Relaxed structures from a DFT study of gaseous PH2(OEt); name: ethoxyphosphine

They can include metastable forms and fragments. An ion may have rearranged or come apart. Learned potentials proposed many of the starting structures.

The neutral form of PH2(OEt) (2 C, 7 H, 1 O and 1 P atoms, singlet), relaxed in ωB97X-D3(BJ):
11
pbc="F F F"
P 1.364 1.814 0.707
H 2.383 1.142 -0.034
H 0.87 2.448 -0.473
C -1.099 -1.217 0.151
C -0.077 -0.181 -0.268
O 0.274 0.606 0.869
H -0.689 -1.866 0.927
H -1.381 -1.833 -0.707
H -1.996 -0.732 0.542
H -0.478 0.478 -1.048
H 0.829 -0.658 -0.665

The cation of PH2(OEt) (2 C, 7 H, 1 O and 1 P atoms, charge +1, doublet), relaxed in ωB97X-D3(BJ):
11
pbc="F F F"
P 0.861 1.569 0.81
H 2.038 1.952 1.472
H 0.663 2.373 -0.333
C -1.185 -0.859 -0.01
C 0.208 -0.666 -0.552
O 1.046 0.081 0.433
H -1.166 -1.385 0.945
H -1.751 -1.462 -0.723
H -1.71 0.094 0.107
H 0.24 -0.097 -1.483
H 0.756 -1.599 -0.667

The neutral form of PH(OEt) (2 C, 6 H, 1 O and 1 P atoms, doublet), relaxed in ωB97X-D3(BJ):
10
pbc="F F F"
P -2.016 1.051 1.082
H -1.731 2.354 1.573
C 1.192 -0.47 -0.593
C -0.242 -0.459 -0.109
O -0.496 0.803 0.522
H 1.358 0.334 -1.312
H 1.415 -1.424 -1.077
H 1.879 -0.334 0.245
H -0.419 -1.263 0.614
H -0.939 -0.592 -0.944

The cation of PH(OEt) (2 C, 6 H, 1 O and 1 P atoms, charge +1, singlet), relaxed in ωB97X-D3(BJ):
10
pbc="F F F"
P -0.274 -0.996 -1.767
H -1.401 -1.553 -2.437
C 0.99 0.449 0.513
C -0.496 0.244 0.617
O -1.071 -0.486 -0.557
H 1.313 0.985 1.409
H 1.265 1.061 -0.35
H 1.538 -0.497 0.484
H -0.797 -0.379 1.459
H -1.068 1.171 0.628

The anion of PH(OEt) (2 C, 6 H, 1 O and 1 P atoms, charge -1, singlet), relaxed in ωB97X-D3(BJ):
10
pbc="F F F"
P -0.765 2.036 1.494
H -1.148 1.085 2.508
C 0.752 -0.775 -0.931
C -0.305 -0.05 -0.104
O 0.299 0.976 0.624
H 1.232 -0.078 -1.624
H 0.304 -1.593 -1.508
H 1.527 -1.191 -0.279
H -0.8 -0.766 0.576
H -1.096 0.354 -0.756
